Relaxed crystal structures

Sr2LaGaO5 (Fmmm), relaxed in HSE06:
{"group": "Fmmm", "cell": {"a": 9.597, "b": 9.696, "c": 11.332}, "sites": [["Sr", "8f", 0.25, 0.25, 0.25], ["Sr", "8g", 0.1747, 0, 0], ["La", "8h", 0, 0.3201, 0], ["Ga", "8i", 0, 0, 0.2485], ["O", "8e", 0.25, 0.25, 0], ["O", "16m", 0, 0.1474, 0.1461], ["O", "16n", 0.1419, 0, 0.3565]]}

Sr2GaTaO6 (P4/mbm), relaxed in HSE06:
{"group": "P4/mbm", "cell": {"a": 5.524, "c": 8.054}, "sites": [["Sr", "4f", 0, 0.5, 0.2162], ["Ga", "2a", 0, 0, 0], ["Ta", "2b", 0, 0, 0.5], ["O", "4e", 0, 0, 0.2583], ["O", "4g", 0.2461, 0.7461, 0], ["O", "4h", 0.3021, 0.8021, 0.5]]}

Sr2LaGaO5 (Ima2), relaxed in HSE06:
{"group": "Ima2", "cell": {"a": 11.337, "b": 6.848, "c": 6.838}, "sites": [["Sr", "4a", 0, 0, 0], ["Sr", "4b", 0.25, 0.8215, 0.3306], ["La", "4b", 0.25, 0.174, 0.6874], ["Ga", "4a", 0, 0, 0.5046], ["O", "4b", 0.25, 0.0194, 1.0078], ["O", "8c", 0.6087, 0.1318, 0.6519], ["O", "8c", 0.6014, 0.8463, 0.3606]]}

SrMg2Ga2N4 (C2/m), relaxed in HSE06:
{"group": "C2/m", "cell": {"a": 11.773, "b": 3.342, "c": 8.366, "beta": 135.17}, "sites": [["Sr", "2a", 0, 0, 0], ["Mg", "4i", 0.178, 0, 0.5393], ["Ga", "4i", 0.37, 0, 0.1791], ["N", "4i", 0.2271, 0, 0.8321], ["N", "4i", 0.4122, 0, 0.6658]]}
